Relaxed surfaces of CoKNi2O4 (Cmmm)

Miller indices refer to the conventional cell with roughly a = 8.7 Å, b = 6.4 Å, c = 3.0 Å. A slab's termination, or an adsorbate's site, needn't be the most stable one. Unless it was free, the lattice is the bulk crystal's, which may come from another functional.

A (021) slab (4 Co, 4 K, 8 Ni and 16 O atoms), relaxed in RPBE:
32
Lattice="6.2376 0 0 -0.0041 6.2376 0 0 0 22.6694" pbc="T T F"
K 3.106 2.971 6.938
O 1.616 0.894 7.607
Co 0.102 0.022 8.199
O 5.162 1.634 8.205
Ni 3.028 6 8.189
Ni 6.059 3.346 8.283
O 1.3 4.711 8.284
O 4.799 4.977 8.288
K 1.715 1.8 10.021
O 6.147 6.204 10.108
Ni 4.802 1.753 10.213
Ni 1.658 4.813 10.301
Co 4.771 4.87 10.3
O 3.432 6.233 10.258
O 3.412 3.538 10.433
O 6.138 3.522 10.376
O 4.646 4.772 12.236
O 4.664 2.046 12.293
Ni 3.374 0.288 12.369
Co 3.314 3.412 12.37
O 1.951 4.751 12.411
Ni 0.194 3.383 12.457
K 0.148 0.233 12.648
O 1.982 2.036 12.561
O 3.475 0.646 14.385
Ni 4.839 2.125 14.386
O 3.207 3.385 14.381
Co 1.926 1.847 14.47
O 0.313 3.024 14.464
Ni 2.183 5.155 14.48
O 1.055 0.333 15.062
K 5.213 5.079 15.731

A (021) slab with H added as an adsorbate (4 Co, 1 H, 4 K, 8 Ni and 16 O atoms, net moment 2.5 μB), relaxed in RPBE with the first 16 atoms held:
33
Lattice="6.2376 0 0 -0.0041 6.2376 0 0 0 22.6694" pbc="T T F"
K 3.106 2.971 5.688
O 1.616 0.894 6.357
Co 0.102 0.022 6.949
Ni 3.028 6 6.939
O 5.162 1.634 6.955
Ni 6.059 3.346 7.033
O 1.3 4.711 7.034
O 4.799 4.977 7.038
K 1.715 1.8 8.771
O 6.147 6.204 8.858
Ni 4.802 1.753 8.963
Co 4.771 4.87 9.05
O 3.432 6.233 9.008
O 6.138 3.522 9.126
Ni 1.658 4.813 9.051
O 3.412 3.538 9.183
O 4.682 2.049 11.044
O 1.899 4.741 10.999
O 4.627 4.809 10.974
Ni 3.339 0.252 11.104
Co 3.295 3.448 11.115
Ni 0.203 3.33 11.187
O 1.992 2.063 11.319
K 0.178 0.166 11.647
O 3.424 0.65 13.125
O 3.258 3.528 13.108
Ni 4.716 2.134 13.157
O 0.26 2.798 13.208
Co 1.937 1.882 13.296
Ni 2.668 5.188 13.745
O 1.345 0.291 14.627
K 5.595 4.767 14.76
H 1.822 0.515 15.444

A (021) slab with H added as an adsorbate (4 Co, 1 H, 4 K, 8 Ni and 16 O atoms, net moment 0.9 μB), relaxed in RPBE with the first 16 atoms held:
33
Lattice="6.2376 0 0 -0.0041 6.2376 0 0 0 22.6694" pbc="T T F"
K 3.106 2.971 5.688
O 1.616 0.894 6.357
Co 0.102 0.022 6.949
Ni 3.028 6 6.939
O 5.162 1.634 6.955
Ni 6.059 3.346 7.033
O 1.3 4.711 7.034
O 4.799 4.977 7.038
K 1.715 1.8 8.771
O 6.147 6.204 8.858
Ni 4.802 1.753 8.963
Co 4.771 4.87 9.05
O 3.432 6.233 9.008
O 6.138 3.522 9.126
Ni 1.658 4.813 9.051
O 3.412 3.538 9.183
O 4.644 4.78 10.994
Ni 3.362 0.289 11.13
O 4.665 2.051 11.068
Co 3.312 3.42 11.124
O 1.927 4.754 11.121
Ni 0.15 3.378 11.212
O 1.997 2.03 11.322
K 0.172 0.241 11.356
Ni 4.916 1.91 13.141
O 3.101 3.502 13.12
O 3.461 0.666 13.172
Co 1.973 1.954 13.23
O 0.276 2.963 13.217
Ni 2.117 5.137 13.213
H 0.133 0.717 13.903
O 1.087 0.41 14.021
K 5.032 4.811 14.456

A (021) slab with H added as an adsorbate (4 Co, 1 H, 4 K, 8 Ni and 16 O atoms, net moment 1 μB), relaxed in RPBE with the first 16 atoms held:
33
Lattice="6.2376 0 0 -0.0041 6.2376 0 0 0 22.6694" pbc="T T F"
K 3.106 2.971 5.688
O 1.616 0.894 6.357
Co 0.102 0.022 6.949
Ni 3.028 6 6.939
O 5.162 1.634 6.955
Ni 6.059 3.346 7.033
O 1.3 4.711 7.034
O 4.799 4.977 7.038
K 1.715 1.8 8.771
O 6.147 6.204 8.858
Ni 4.802 1.753 8.963
Co 4.771 4.87 9.05
O 3.432 6.233 9.008
O 6.138 3.522 9.126
Ni 1.658 4.813 9.051
O 3.412 3.538 9.183
O 4.628 4.782 10.986
Ni 3.379 0.303 11.104
O 4.693 2.064 11.068
Co 3.314 3.406 11.122
O 1.926 4.73 11.141
Ni 0.16 3.362 11.191
O 2.005 2.003 11.296
K 0.137 0.223 11.41
O 3.485 0.673 13.107
O 3.189 3.388 13.092
Co 1.919 1.842 13.197
O 0.312 2.992 13.152
Ni 2.223 5.151 13.208
Ni 4.859 2.079 13.261
O 1.102 0.313 13.792
K 5.244 5.057 14.56
H 4.972 1.989 14.726

A (021) slab with H added as an adsorbate (4 Co, 1 H, 4 K, 8 Ni and 16 O atoms, net moment 1 μB), relaxed in RPBE with the first 16 atoms held:
33
Lattice="6.2376 0 0 -0.0041 6.2376 0 0 0 22.6694" pbc="T T F"
K 3.106 2.971 5.688
O 1.616 0.894 6.357
Co 0.102 0.022 6.949
Ni 3.028 6 6.939
O 5.162 1.634 6.955
Ni 6.059 3.346 7.033
O 1.3 4.711 7.034
O 4.799 4.977 7.038
K 1.715 1.8 8.771
O 6.147 6.204 8.858
Ni 4.802 1.753 8.963
Co 4.771 4.87 9.05
O 3.432 6.233 9.008
O 6.138 3.522 9.126
Ni 1.658 4.813 9.051
O 3.412 3.538 9.183
O 4.686 2.059 11.047
O 4.629 4.792 10.987
Ni 3.366 0.318 11.131
Co 3.324 3.405 11.118
Ni 0.233 3.352 11.211
O 1.935 4.717 11.162
O 2.007 1.99 11.313
K 0.154 0.229 11.391
Ni 4.854 2.125 13.136
O 3.225 3.377 13.098
O 3.509 0.637 13.17
O 0.322 3.019 13.21
Ni 2.206 5.136 13.196
Co 1.96 1.842 13.361
O 1.082 0.305 13.785
K 5.231 5.056 14.531
H 2.086 2.121 14.814

A (021) slab (4 Co, 4 K, 8 Ni and 16 O atoms, net moment 2 μB), relaxed in RPBE with the first 16 atoms held:
32
Lattice="6.2376 0 0 -0.0041 6.2376 0 0 0 22.6694" pbc="T T F"
K 3.106 2.971 5.688
O 1.616 0.894 6.357
Co 0.102 0.022 6.949
Ni 3.028 6 6.939
O 5.162 1.634 6.955
Ni 6.059 3.346 7.033
O 1.3 4.711 7.034
O 4.799 4.977 7.038
K 1.715 1.8 8.771
O 6.147 6.204 8.858
Ni 4.802 1.753 8.963
Co 4.771 4.87 9.05
O 3.432 6.233 9.008
O 6.138 3.522 9.126
Ni 1.658 4.813 9.051
O 3.412 3.538 9.183
O 4.623 4.795 10.99
Ni 3.352 0.298 11.097
O 4.7 2.059 11.054
Co 3.32 3.396 11.117
O 2.03 1.992 11.243
Ni 0.226 3.325 11.202
O 1.915 4.693 11.16
K 0.155 0.213 11.438
O 3.201 3.356 13.1
O 3.442 0.608 13.172
Ni 4.779 2.071 13.162
O 0.311 2.838 13.212
Ni 2.195 5.108 13.243
Co 1.895 1.757 13.303
O 1.067 0.199 13.949
K 5.203 4.985 14.516
